Relaxed structures from a DFT study of the aqueous cleavage of the Zn-O bond of Zn(OH)(H2O)2-OZn(OH)(H2O)2 (a cluster model of an oxide of In, Ga, Zn or Sn, such as IGZO or ITO) by OH⁻; 3 further explicit waters, hydrolysis

They can include metastable forms and fragments. Learned potentials proposed many of the starting structures.

The reactants' complex (17 H, 11 O and 2 Zn atoms, charge -1, singlet), relaxed in B3LYP-D4 in a continuum of water:
30
pbc="F F F"
O -3.33 -0.339 2.183
Zn -2.164 -0.386 0.659
O -3.321 0.185 -0.989
O -1.15 -1.94 0.026
O -0.724 1.029 0.537
Zn -0.037 1.185 -1.365
O 1.637 2.123 -1.598
O -1.698 1.605 -2.324
O 0.356 -0.803 -1.756
O 1.117 -2.283 1.441
O 3.239 1.055 0.234
O 1.286 0.419 2.157
O 2.765 -1.516 -0.684
H -2.982 -0.9 2.89
H -2.72 0.78 -1.596
H -4.089 0.725 -0.747
H -1.703 -2.702 -0.195
H 0.253 -2.231 0.946
H 1.516 3.079 -1.511
H -1.078 1.883 0.827
H -1.646 1.377 -3.263
H 1.274 -1.052 -1.473
H -0.249 -1.336 -1.138
H 1.2 -1.395 1.851
H 2.646 0.922 1.005
H 2.658 1.516 -0.443
H 1.134 0.821 3.025
H 0.501 0.683 1.589
H 2.271 -1.886 0.086
H 3.041 -0.617 -0.376

The products' complex (17 H, 11 O and 2 Zn atoms, charge -1, singlet), relaxed in B3LYP-D4 in a continuum of water:
30
pbc="F F F"
O 2.282 -0.353 2.408
Zn 1.159 -0.688 0.849
O 1.425 0.749 -0.487
O -0.841 -0.513 1.374
O 1.129 -2.503 0.086
Zn -1.375 -0.946 -2.33
O 0.42 0 -2.682
O -2.33 -1.331 -3.952
O -2.11 0.047 -0.824
O 1.602 1.957 3.413
O -0.959 2.035 2.412
O -0.62 -2.744 -1.687
O -0.746 2.356 -0.344
H 2.206 -1.066 3.059
H 2.337 1.066 -0.532
H 1.05 -0.564 -3.157
H -0.938 0.333 1.879
H -1.387 -0.353 0.531
H 0.896 0.301 -1.807
H -2.891 -0.584 -4.201
H 1.988 -2.74 -0.291
H -3.075 -0.011 -0.781
H 1.896 1.059 3.042
H 2.21 2.605 3.028
H -0.036 2.09 2.763
H -0.888 2.295 1.462
H -1.295 -3.347 -1.341
H 0.119 -2.655 -0.937
H 0.135 1.9 -0.387
H -1.363 1.611 -0.566
